Relaxed structures: Im-3m Na(100) on Fm-3m NdSe(100)

1 cell of Na(100) on 1 of NdSe(100), with [010] along [011]; the film is strained by +0.7% and +0.7% in the plane and −0.4% along its normal. The learned potential PET-MAD placed the film on the substrate, for up to three pairs of terminations. DFT then relaxed up to 6 Å on each side of the interface, with the rest of the substrate held and the rest of the film rigid, and the same atoms of each slab alone.

The interface (Na6Nd4Se4), relaxed in r2SCAN+rVV10:
14
Lattice="4.2116 0 0 0 4.2116 0 0 0 35.84" pbc="T T F"
Se 4.211 0.007 6.745
Nd 2.104 2.113 7.064
Nd 4.211 0.003 9.937
Se 2.106 2.109 9.977
Se 4.21 0.003 12.879
Nd 2.104 2.109 12.937
Nd 4.208 0.003 15.737
Se 2.102 2.109 15.944
Na 2.093 2.116 18.789
Na 4.196 0.013 20.791
Na 2.087 2.124 23.043
Na 4.193 0.021 25.329
Na 2.075 2.112 27.402
Na 4.181 0.011 29.483

The strained slab of Im-3m Na(100) alone (Na6), relaxed in r2SCAN+rVV10:
6
Lattice="4.2116 0 0 0 4.2116 0 0 0 24" pbc="T T F"
Na 2.091 2.144 6.567
Na 4.196 0.038 8.695
Na 2.09 2.144 10.844
Na 4.197 0.039 13.028
Na 2.079 2.13 15.101
Na 4.185 0.029 17.182
